Relaxed crystal structures

CaAl2O(BO3)2 (R-3c), relaxed in HSE06:
{"group": "R-3c", "cell": {"a": 4.819, "c": 46.838}, "sites": [["Ca", "6b", 0, 0, 0], ["Al", "12c", 0, 0, 0.2142], ["B", "12c", 0, 0, 0.1341], ["O", "6a", 0, 0, 0.25], ["O", "36f", -0.0387, -0.3014, 0.1351]]}

Ca2SiB2O7 (P-421m), relaxed in HSE06:
{"group": "P-42_1m", "cell": {"a": 7.097, "c": 4.817}, "sites": [["Ca", "4e", 0.3395, 0.1605, 0.5107], ["Si", "2a", 0, 0, 0], ["B", "4e", 0.1329, 0.3671, 0.9619], ["O", "2c", 0.5, 0, 0.1583], ["O", "4e", 0.1441, 0.3559, 0.2479], ["O", "8f", 0.0791, 0.1768, 0.8147]]}

SrAl2O(BO3)2 (R-3c), relaxed in HSE06:
{"group": "R-3c", "cell": {"a": 4.909, "c": 48.167}, "sites": [["Sr", "6b", 0, 0, 0], ["Al", "12c", 0, 0, 0.2152], ["B", "12c", 0, 0, 0.1325], ["O", "6a", 0, 0, 0.25], ["O", "36f", -0.0596, -0.3036, 0.1338]]}

Sr2SiB2O7 (P-421m), relaxed in HSE06:
{"group": "P-42_1m", "cell": {"a": 7.231, "c": 5.093}, "sites": [["Sr", "4e", 0.3377, 0.1623, 0.5106], ["Si", "2a", 0, 0, 0], ["B", "4e", 0.1308, 0.3692, 0.9683], ["O", "2c", 0.5, 0, 0.1445], ["O", "4e", 0.1435, 0.3565, 0.237], ["O", "8f", 0.076, 0.1781, 0.8285]]}

Ca2SiB2O7 (P21), relaxed in HSE06:
{"group": "P2_1", "cell": {"a": 7.01, "b": 7.008, "c": 4.936, "beta": 89.41}, "sites": [["Ca", "2a", 0.1043, 0.1605, 0.5118], ["Ca", "2a", 0.4251, 0.8346, 0.5147], ["B", "2a", 0.7366, -0.0131, -0.0012], ["Si", "2a", 0.8917, 0.3475, 0.9722], ["B", "2a", 0.6004, 0.6392, 0.9727], ["O", "2a", 0.7414, 0.4982, 0.8428], ["O", "2a", 0.8911, 0.3491, 0.2938], ["O", "2a", 0.604, 0.6365, 0.2549], ["O", "2a", 0.8332, 0.1425, 0.8286], ["O", "2a", 0.0983, 0.4111, 0.8307], ["O", "2a", 0.6648, 0.8267, 0.8387], ["O", "2a", 0.4143, 0.5795, 0.8409]]}

Y2BeB2O7 (P-421m), relaxed in HSE06:
{"group": "P-42_1m", "cell": {"a": 7.088, "c": 4.591}, "sites": [["Y", "4e", 0.333, 0.167, 0.5092], ["Be", "2a", 0, 0, 0], ["B", "4e", 0.1384, 0.3616, 0.944], ["O", "2c", 0.5, 0, 0.1732], ["O", "4e", 0.1381, 0.3619, 0.2564], ["O", "8f", 0.0781, 0.18, 0.8054]]}

Lu2BeB2O7 (P-421m), relaxed in HSE06:
{"group": "P-42_1m", "cell": {"a": 7.017, "c": 4.551}, "sites": [["Lu", "4e", 0.3334, 0.1666, 0.5094], ["Be", "2a", 0, 0, 0], ["B", "4e", 0.1392, 0.3608, 0.9424], ["O", "2c", 0.5, 0, 0.1767], ["O", "4e", 0.1387, 0.3613, 0.2576], ["O", "8f", 0.0789, 0.1783, 0.8012]]}

BaAl2B2O7 (Pmn21), relaxed in HSE06:
{"group": "Pmn2_1", "cell": {"a": 11.691, "b": 4.805, "c": 4.707}, "sites": [["Ba", "2a", 0, 0.2573, 0.87], ["Al", "4b", 0.2486, 0.6954, 0.8672], ["B", "4b", 0.3898, 0.1935, 0.881], ["O", "2a", 0, 0.7144, 0.2735], ["O", "4b", 0.3667, 0.9038, 0.8138], ["O", "4b", 0.3759, 0.2445, 0.1814], ["O", "4b", 0.2054, 0.6324, 0.2242]]}

MgAl2O(BO3)2 (R-3c), relaxed in HSE06:
{"group": "R-3c", "cell": {"a": 4.664, "c": 44.465}, "sites": [["Mg", "6b", 0, 0, 0], ["Al", "12c", 0, 0, 0.2123], ["B", "12c", 0, 0, 0.1371], ["O", "6a", 0, 0, 0.25], ["O", "36f", -0.0079, -0.2977, 0.1377]]}

Be2ThB2O7 (Pmn21), relaxed in HSE06:
{"group": "Pmn2_1", "cell": {"a": 10.588, "b": 4.395, "c": 4.294}, "sites": [["Th", "2a", 0, 0.272, 0.87], ["Be", "4b", 0.2499, 0.6825, 0.895], ["B", "4b", 0.3791, 0.1865, 0.9013], ["O", "2a", 0, 0.6754, 0.2847], ["O", "4b", 0.3781, 0.8634, 0.8233], ["O", "4b", 0.3796, 0.2145, 0.2402], ["O", "4b", 0.2295, 0.6595, 0.2673]]}

MgAl2O(BO3)2 (R-3), relaxed in HSE06:
{"group": "R-3", "cell": {"a": 4.663, "c": 22.234}, "sites": [["Mg", "3a", 0, 0, 0], ["Al", "6c", 0, 0, 0.4247], ["B", "6c", 0, 0, 0.2743], ["O", "3b", 0, 0, 0.5], ["O", "18f", 0.0079, 0.2976, 0.2753]]}

MgAl2O(BO3)2 (P-31c), relaxed in HSE06:
{"group": "P-31c", "cell": {"a": 4.663, "c": 14.827}, "sites": [["Mg", "2b", 0, 0, 0], ["Al", "4f", "1/3", "2/3", 0.1371], ["B", "4f", "1/3", "2/3", 0.9115], ["O", "2c", "1/3", "2/3", 0.25], ["O", "12i", 0.6587, 0.0356, 0.087]]}
